Relaxed structures: amorphous Zn56In39Ga5 oxide

A learned potential made each cell by melting and quenching, and DFT then relaxed it at 0 K.

A cell of the glass, with its volume free (Ga2In18O56Zn26), relaxed in r2SCAN+rVV10:
102
Lattice="10.7797 0 0 0 10.7797 0 0 0 10.7797" pbc="T T T"
In 5.516 2.801 0.032
O 9.49 2.819 0.082
Zn 9.211 4.772 0.095
Zn 3.107 0.109 0.195
Zn 1.109 8.534 0.348
O 3.025 8.942 0.287
O 7.062 4.219 0.386
Zn 6.05 8.631 0.505
O 5.257 6.794 0.788
O 7.794 7.674 1.045
O 3.858 3.557 1.07
O 2.49 5.993 1.135
O 10.642 7.353 1.154
O 8.223 10.364 1.161
O 0.272 10.249 1.299
In 8.187 2.775 1.724
In 6.939 5.861 1.823
O 6.273 1.832 1.948
In 3.602 7.741 1.873
In 9.415 8.824 1.94
O 2.527 0.739 1.964
Zn 2.412 2.639 2.034
Zn 0.665 5.834 2.042
O 8.904 4.855 2.086
O 5.155 9.39 2.116
O 0.935 3.886 2.197
Zn 6.645 10.697 2.237
Zn 3.783 4.94 2.465
O 9.463 1.711 2.933
Ga 1.131 10.467 3.024
Zn 3.922 10.571 3.057
O 5.72 4.71 3.154
O 2.52 9.161 3.434
In 5.329 2.673 3.595
O 3.371 3.307 3.714
O 3.658 6.54 3.681
In 0.081 2.989 3.822
O 7.401 6.708 3.827
O 10.298 9.489 3.813
Zn 9.108 5.702 3.885
O 0.177 6.433 3.962
Zn 8.982 0.294 4.129
O 7.232 10.219 4.051
O 1.145 1.11 4.352
O 4.36 0.863 4.543
Zn 2.037 5.697 4.663
Zn 7.128 8.428 4.69
O 9.4 4.059 4.909
In 5.607 5.9 4.925
O 6.73 2.231 4.977
Zn 3.443 8.224 4.962
O 1.392 3.973 5.313
Zn 6.064 0.442 5.399
In 2.871 2.318 5.525
In 0.02 7.968 5.479
O 5.316 7.974 5.614
O 9.169 0.945 5.989
O 2.073 7.277 5.952
Zn 0.347 0.678 6.143
O 8.461 8.128 6.119
In 8.211 2.916 6.204
O 4.127 4.977 6.157
Zn 10.704 4.583 6.373
O 6.983 4.971 6.384
O 0.059 9.648 6.79
O 10.322 6.381 6.883
O 6.628 10.327 7.03
O 1.54 1.799 7.132
O 4.274 2.027 7.155
In 8.707 9.974 7.154
Zn 2.961 6.102 7.322
In 8.286 6.298 7.349
In 5.348 3.831 7.411
O 9.722 3.464 7.727
In 5.56 8.533 7.739
O 6.95 2.545 7.868
O 3.97 10.007 8.001
Zn 2.845 0.98 8.353
Zn 0.777 3.156 8.37
In 5.636 0.732 8.521
O 1.736 5.048 8.498
O 4.079 7.169 8.513
Zn 0.324 6.418 8.739
O 6.815 7.002 8.659
Zn 0.174 9.724 8.78
Zn 2.951 8.701 9.039
Zn 8.515 2.47 9.124
O 8.993 9.059 9.113
O 9.521 0.678 9.184
O 1.121 8.066 9.209
O 4.701 4.339 9.364
O 9.326 5.915 9.394
O 1.556 0.082 9.615
Zn 5.321 6.158 9.702
O 6.335 9.609 9.668
O 4.202 1.33 9.966
Zn 8.33 7.48 9.986
O 7.034 1.385 10.112
O 1.464 2.822 10.145
Ga 8.039 10.521 10.096
In 2.699 4.512 10.333
In 0.171 1.257 10.77

A cell of the glass, with its volume free (Ga2In18O55Zn25), relaxed in r2SCAN+rVV10:
100
Lattice="10.7974 0 0 0 10.7974 0 0 0 10.7974" pbc="T T T"
O 3.027 5.145 0.004
Zn 10.507 3.035 0.26
Zn 7.928 4.762 0.365
In 2.706 9.507 0.372
Zn 4.905 4.754 0.499
O 4.161 0.123 0.67
Zn 5.516 7.506 0.656
Zn 10.557 8.693 0.788
O 1.612 2.294 0.87
O 0.757 6.93 0.884
In 6.211 10.475 0.859
O 9.776 4.71 1.037
Zn 3.463 1.755 1.31
O 8.846 7.576 1.382
O 0.924 10.123 1.453
O 4.553 3.29 1.646
O 8.413 10.32 1.563
In 2.664 6.296 1.735
O 9.621 1.956 1.781
O 4.835 6.237 1.961
O 7.391 4.4 2.247
O 2.886 8.301 2.304
O 6.089 8.816 2.261
Zn 6.271 2.869 2.442
In 10.123 6.291 2.405
In 0.687 1.23 2.482
O 6.373 1.004 2.593
Zn 9.133 3.585 2.922
In 8.168 8.761 3.009
Zn 8.334 0.905 3.088
O 2.516 4.854 3.188
Zn 1.406 9.115 3.23
O 3.284 1.684 3.401
Zn 4.557 8.377 3.408
In 6.18 5.698 3.464
O 10.635 7.969 3.571
Ga 3.694 3.521 3.713
Zn 4.957 0.589 3.807
O 10.07 4.991 4.012
O 0.611 2.576 4.144
O 7.661 7.032 4.064
O 5.491 3.81 4.209
O 0.865 10.668 4.224
O 8.344 2.467 4.43
O 3.944 9.884 4.435
Zn 1.175 4.449 4.534
O 8.75 10.28 4.529
O 5.009 6.956 4.812
In 2.099 1.391 5.252
Zn 0.21 7.323 5.347
Zn 9.948 2.413 5.549
O 5.823 0.987 5.625
O 2.978 3.372 5.554
Zn 9.186 5.25 5.745
Ga 10.466 10.249 5.731
In 6.68 2.987 5.843
O 1.575 5.992 5.79
In 7.014 7.319 6.051
O 7.353 4.984 6.239
In 3.705 6.511 6.323
O 9.207 7.123 6.34
In 7.619 0.036 6.357
In 4.47 10.115 6.402
O 0.279 1.106 6.532
O 0.705 8.851 6.459
O 10.274 3.951 6.786
O 6.349 9.226 6.825
O 2.987 0.605 6.975
O 8.046 1.939 7.218
O 9.256 9.955 7.206
Zn 3.792 3.284 7.379
O 3.683 8.372 7.374
In 1.165 4.876 7.639
O 5.771 6.689 7.639
O 5.654 3.326 7.811
O 3.239 5.294 7.91
Zn 1.904 8.728 7.979
In 9.883 8.135 8.062
In 1.329 0.982 8.411
Zn 9.491 3.012 8.356
In 6.926 5.174 8.422
O 2.28 2.82 8.496
O 0.956 6.958 8.644
Zn 5.259 8.236 8.713
Zn 6.808 2.162 8.87
O 8.824 6.559 9.193
Zn 2.831 6.515 9.422
O 1.718 10.008 9.379
O 10.342 1.635 9.548
O 8.011 3.696 9.472
O 0.316 4.292 9.508
O 9.622 9.164 9.943
O 7.121 0.87 10.174
Zn 10.521 5.999 10.177
O 6.39 8.786 10.211
Zn 2.111 3.578 10.253
O 3.808 7.909 10.307
Zn 8.062 7.88 10.396
In 9.091 0.315 10.513
O 6.324 5.707 10.454

A cell of the glass, with its volume free (Ga3In17O55Zn25), relaxed in r2SCAN+rVV10:
100
Lattice="10.7549 0 0 0 10.7549 0 0 0 10.7549" pbc="T T T"
Zn 10.317 2.638 0.173
O 6.592 8.831 0.163
Zn 7.853 4.081 0.284
O 9.773 4.441 0.316
O 5.309 0.481 0.384
Zn 7.394 0.624 0.416
O 2.149 4.942 0.431
Zn 1.128 8.853 0.466
Zn 9.167 6.836 0.787
O 0.38 7.036 0.785
O 4.68 3.627 0.943
O 7.414 5.8 1.04
O 3.148 9.072 0.961
O 2.492 1.437 1.263
O 7.439 2.418 1.262
Zn 2.842 3.442 1.54
Zn 4.127 7.303 1.608
O 8.37 10.434 1.891
O 10.259 2.034 1.955
Zn 1.501 5.941 2.03
Ga 6.991 9.01 1.982
O 0.508 9.763 2.111
In 4.155 0.374 2.16
Zn 5.961 3.267 2.336
O 8.52 7.933 2.387
Zn 0.994 0.879 2.45
Zn 8.545 1.488 2.684
O 5.751 7.578 2.735
Zn 10.356 3.805 2.783
O 1.552 4.139 2.869
O 2.827 6.979 3.028
Ga 9.688 9.292 3.021
O 5.873 10.102 2.978
In 7.305 6.227 3.221
Zn 1.792 8.691 3.315
O 5.041 1.881 3.433
O 9.207 5.236 3.407
O 3.209 9.979 3.659
O 6.511 4.373 3.864
O 0.126 8.161 4.193
Zn 6.402 0.7 4.332
O 1.247 1.168 4.316
In 4.756 8.754 4.368
O 7.987 1.751 4.494
O 10.194 3.209 4.73
Zn 3.2 5.878 4.665
O 9.222 10.134 4.676
Zn 1.527 3.524 4.8
In 10.183 6.308 4.918
Zn 5.139 3.092 5.023
In 8.213 3.818 5.081
O 3.506 4.06 5.236
O 8.114 7.106 5.165
Zn 2.702 0.421 5.256
O 1.337 5.632 5.37
O 4.618 7.007 5.433
In 10.253 1.25 5.473
Zn 7.666 8.973 5.518
O 6.031 9.98 5.629
Zn 10.285 9.063 6.004
O 4.095 1.531 6.191
O 3.131 9.523 6.316
O 6.659 3.29 6.473
O 1.306 2.703 6.622
O 9.328 5.026 6.695
O 0.306 10.577 7.035
In 3.195 3.179 7.22
Zn 1.492 6.225 7.18
O 0.132 7.631 7.197
O 8.504 8.937 7.265
In 4.742 10.606 7.278
O 9.459 1.938 7.368
In 4.821 7.13 7.449
Zn 10.68 3.705 7.487
In 8.789 6.825 7.651
In 7.537 1.96 7.937
Zn 6.275 4.564 7.867
O 4.326 4.918 7.941
In 1.777 9.122 7.905
O 6.696 6.386 8.203
O 2.841 7.258 8.286
O 5.586 8.905 8.353
Ga 10.255 0.471 8.634
O 5.935 0.955 8.578
O 1.122 4.931 8.56
O 3.304 10.364 8.941
In 7.633 9.227 9.096
O 3.339 2.632 9.254
O 0.386 1.914 9.45
O 6.937 3.45 9.389
O 8.524 0.36 9.473
In 3.283 5.476 9.631
O 0.722 9.959 9.64
O 8.657 7.414 9.698
In 2.182 1.008 9.967
In 5.211 2.353 10.119
Zn 0.416 5.459 10.242
In 4.582 9.25 10.224
Zn 6.602 6.701 10.281
O 4.628 6.884 10.518

A cell of the glass, with its volume free (Ga2In18O56Zn26), relaxed in r2SCAN+rVV10:
102
Lattice="10.8141 0 0 0 10.8141 0 0 0 10.8141" pbc="T T T"
Zn 4.134 1.083 0.027
In 2.145 3.871 0.013
O 8.644 8.673 0.004
O 0.35 0.323 0.241
Zn 7.083 2.585 0.198
Zn 4.866 9.188 0.224
O 8.474 1.149 0.306
Zn 4.906 5.869 0.512
O 3.223 10.189 0.71
O 6.755 6.655 0.8
Zn 10.336 9.454 0.826
O 2.77 2.159 1.047
O 5.549 1.925 1.237
Zn 0.782 6.541 1.193
O 6.407 9.798 1.305
O 8.048 3.698 1.466
Ga 7.878 5.56 1.681
O 9.697 5.95 1.662
Zn 1.392 1.05 1.834
In 10.209 3.795 1.803
O 1.414 4.579 2.005
Zn 9.226 0.863 2.102
Zn 7.702 8.593 2.087
In 4.252 3.251 2.287
O 4.532 5.317 2.37
Zn 3.083 9.383 2.409
Zn 6.042 0.482 2.456
O 9.403 9.697 2.525
O 10.694 1.98 2.708
O 0.872 7.472 2.912
O 1.658 10.456 3.277
O 7.704 1.303 3.357
Zn 7.378 3.313 3.409
Zn 5.172 6.774 3.376
O 7.598 5.249 3.482
Zn 10.182 6.28 3.581
O 6.71 7.965 3.67
O 3.818 8.187 3.653
O 3.049 2.43 3.838
O 4.884 0.147 3.992
In 1.432 3.634 4.024
In 0.053 9.19 4.009
O 5.582 3.248 4.117
O 10.305 4.436 4.126
Zn 2.354 6.987 4.124
Zn 2.931 0.602 4.415
Zn 5.577 9.262 4.763
Ga 8.345 0.517 4.908
O 2.627 5.247 4.91
O 9.438 7.513 4.897
Zn 5.379 1.658 5.148
In 7.544 6.524 5.092
Zn 4.62 4.559 5.193
O 9.952 10.456 5.425
O 5.456 6.315 5.548
O 1.303 8.162 5.487
O 7.252 10.055 5.65
O 8.751 1.98 5.982
O 0.863 2.704 5.958
In 9.784 3.88 6.122
O 2.952 0.382 6.365
Zn 10.63 1.06 6.525
O 8.143 5.114 6.483
Zn 10.595 7.238 6.463
O 4.719 9.068 6.604
In 2.595 9.068 6.722
O 5.865 1.538 6.934
O 3.9 3.755 6.885
In 2.304 5.17 7.014
O 0.23 5.483 7.064
In 8.452 9.391 7.2
In 2.286 2.107 7.503
In 5.265 7.19 7.505
Zn 7.638 1.912 7.666
O 3.075 6.983 7.691
In 4.738 0.055 7.838
O 10.157 8.467 7.854
O 9.441 3.224 8.231
O 0.68 0.888 8.278
O 7.001 8.246 8.283
Zn 7.743 4.743 8.351
O 8.496 0.277 8.497
O 1.815 3.831 8.64
In 4.912 3.612 8.736
O 5.939 5.611 8.685
O 2.777 9.506 8.737
O 3.78 1.69 8.962
In 10.661 4.751 9.094
O 6.877 3.042 9.156
O 8.974 5.952 9.483
In 10.015 1.581 9.64
Zn 9.914 7.701 9.593
In 2.443 7.581 9.669
O 5.509 10.565 9.724
Zn 7.284 7.044 9.792
Zn 1.652 10.51 9.84
In 7.484 10.307 10.234
O 1.383 5.83 10.266
O 4.292 7.482 10.506
O 4.222 4.203 10.632
O 10.809 3.29 10.668
O 0.694 8.26 10.685

A cell of the glass, with its volume free (Ga2In18O55Zn25), relaxed in r2SCAN+rVV10:
100
Lattice="10.7694 0 0 0 10.7694 0 0 0 10.7694" pbc="T T T"
Zn 5.338 7.659 0.02
O 2.721 3.309 0.222
Zn 0.881 2.662 0.385
O 3.899 10.571 0.362
O 1.819 5.585 0.693
In 6.12 3.571 0.86
Zn 3.508 1.673 0.972
O 6.84 6.825 1.214
Zn 8.964 1.892 1.445
In 2.361 7.508 1.436
O 1.606 1.271 1.539
In 10.639 5.369 1.468
O 0.168 7.657 1.529
Zn 7.696 8.649 1.549
Zn 0.662 10.325 1.53
O 4.399 8.032 1.645
O 10.348 3.31 1.697
O 6.472 10.266 1.748
Zn 2.961 4.37 1.996
O 7.367 2.599 2.179
O 4.925 4.391 2.266
O 9.879 0.425 2.392
In 4.201 10.007 2.357
O 2.008 9.319 2.611
In 5.179 6.385 2.694
O 4.37 1.386 2.76
O 3.007 6.209 3.018
O 8.597 8.276 3.27
In 6.406 1.22 3.358
In 0.721 1.883 3.367
O 0.007 5.709 3.505
O 2.111 3.578 3.586
In 10.679 7.845 3.641
Zn 9.026 10.272 3.845
Zn 7.992 6.764 4.319
O 4.389 9.552 4.363
Ga 2.023 5.498 4.462
O 6.031 7.062 4.478
In 3.656 2.487 4.619
O 9.969 2.46 4.626
O 2.098 0.844 4.668
O 7.377 10.687 4.723
Zn 10.052 4.357 4.776
Zn 6.173 9.047 4.847
In 2.326 9.446 4.807
O 10.664 9.64 4.826
O 5.697 2.328 5.002
O 8.208 4.951 4.999
O 1.528 7.422 5.039
O 3.559 4.977 5.455
Zn 6.916 3.547 5.716
O 0.859 4.891 5.932
Zn 4.875 6.27 5.909
O 9.279 7.392 6.012
Zn 9.624 1.837 6.332
Zn 0.358 6.64 6.51
Zn 2.011 0.791 6.726
O 3.071 2.419 6.694
O 6.241 5.061 6.807
O 6.42 9.084 6.755
In 10.116 9.359 6.828
Zn 7.043 0.305 6.857
O 2.686 9.654 6.925
O 7.848 2.124 7.049
Zn 2.566 4.32 7.034
In 8.192 5.884 7.002
O 0.078 0.623 7.172
O 4.189 7.16 7.63
In 4.597 9.324 7.681
O 9.305 4.358 7.776
O 0.355 7.906 8.032
O 8.582 10.087 8.029
O 5.466 0.522 8.176
Zn 2.353 7.386 8.315
Zn 7.397 8.637 8.534
In 4.132 2.066 8.551
O 3.99 4.117 8.578
O 1.742 5.417 8.604
In 5.527 5.54 8.693
O 7.335 6.743 8.726
O 2.413 0.913 8.949
Zn 10.758 4.729 8.942
Zn 0.489 1.082 9.017
In 8.352 2.882 8.988
O 10.503 2.774 9.568
O 5.738 9.034 9.573
Zn 9.044 10.484 9.946
O 7.128 4.329 9.981
Ga 2.923 4.908 10.02
Zn 2.43 10.074 9.984
O 2.11 8.184 10.137
In 10.638 8.002 10.174
O 9.883 5.919 10.345
O 0.229 10.255 10.305
O 8.032 1.276 10.387
O 4.457 5.946 10.443
In 5.983 0.184 10.484
O 5.164 2.118 10.501
Zn 7.958 6.162 10.52
O 8.62 8.669 10.548

A cell of the glass, with its volume free (Ga3In17O55Zn25), relaxed in r2SCAN+rVV10:
100
Lattice="10.7706 0 0 0 10.7706 0 0 0 10.7706" pbc="T T T"
O 0.267 8.746 0.196
Zn 9.828 1.184 0.314
O 7.424 3.769 0.259
In 0.889 6.581 0.337
Zn 1.347 3.071 0.447
O 6.066 1.105 0.523
O 6.503 6.447 0.526
O 3.541 10.607 0.502
O 2.729 7.644 0.574
In 8.999 8.557 0.681
O 9.573 6.371 0.758
Zn 5.014 5.244 0.866
O 10.161 2.933 1.132
Zn 1.992 9.451 1.091
In 4.181 1.807 1.44
O 8.998 10.65 1.445
O 6.215 9.259 1.591
O 2.248 2.398 1.987
O 5.092 3.613 2.055
Zn 7.066 3.758 2.131
In 7.062 0.481 2.313
In 6.568 7.169 2.407
O 1.03 6.255 2.483
Zn 2.844 7.02 2.49
O 4.553 6.178 2.637
O 8.633 8.103 2.689
O 1.16 10.158 2.716
Zn 4.772 9.503 2.812
Zn 9.781 2.89 3.022
O 5.006 0.639 3.064
O 7.604 5.363 3.079
O 7.85 2.312 3.183
In 9.594 6.281 3.155
In 9.892 10.303 3.322
Zn 1.532 1.369 3.365
O 3.352 8.572 3.573
Zn 4.484 4.458 3.688
O 10.387 4.497 4.019
Zn 1.525 4.978 3.977
O 10.471 1.42 4.099
O 6.161 8.22 4.175
O 7.83 10.549 4.185
Zn 1.946 9.576 4.409
O 2.917 3.784 4.713
Ga 7.889 8.691 4.839
O 9.839 8.955 4.891
Zn 4.622 0.554 4.952
O 2.578 0.743 4.965
Zn 7.193 5.241 5.039
O 2.359 6.413 5.069
In 4.42 7.52 5.139
O 8.468 6.754 5.156
In 7.929 1.683 5.256
O 5.276 5.462 5.283
O 5.917 1.684 5.784
Zn 10.012 4.352 5.936
O 8.129 3.735 6.02
O 4.502 9.571 5.981
In 2.352 2.447 6.233
O 1.448 9.026 6.22
Zn 3.637 5.159 6.286
Zn 10.441 9.976 6.364
Ga 1.631 7.153 6.661
O 7.503 8.874 6.74
O 9.242 0.742 6.813
O 0.037 6.015 6.793
O 0.521 3.162 6.917
Zn 2.962 10.026 7.041
O 3.572 7.091 7.141
In 9.002 7.187 7.138
Zn 5.682 9.136 7.42
O 3.357 1.182 7.617
Zn 5.355 1.558 7.577
O 2.925 4.071 7.687
Zn 7.436 4.25 7.884
O 9.903 8.938 7.997
O 7.528 6.159 8.127
In 10.066 2.106 8.246
Zn 0.971 4.845 8.274
In 8.183 10.243 8.326
O 6.1 0.05 8.527
O 5.843 3.211 8.563
O 9.256 3.968 8.649
O 1.419 6.938 8.742
O 2.451 9.562 8.868
Ga 4.125 3.836 9.105
Zn 0.688 8.824 9.064
O 5.22 8.327 9.153
In 3.438 7.335 9.298
O 8.601 1.195 9.518
In 2.612 0.764 9.576
Zn 6.767 7.1 9.575
O 0.642 1.453 9.806
O 7.706 8.925 9.927
Zn 6.969 2.236 10.013
O 4.128 5.436 9.952
O 0.793 4.655 10.224
O 3.414 2.591 10.276
In 5.626 9.932 10.466
In 9.295 4.482 10.668
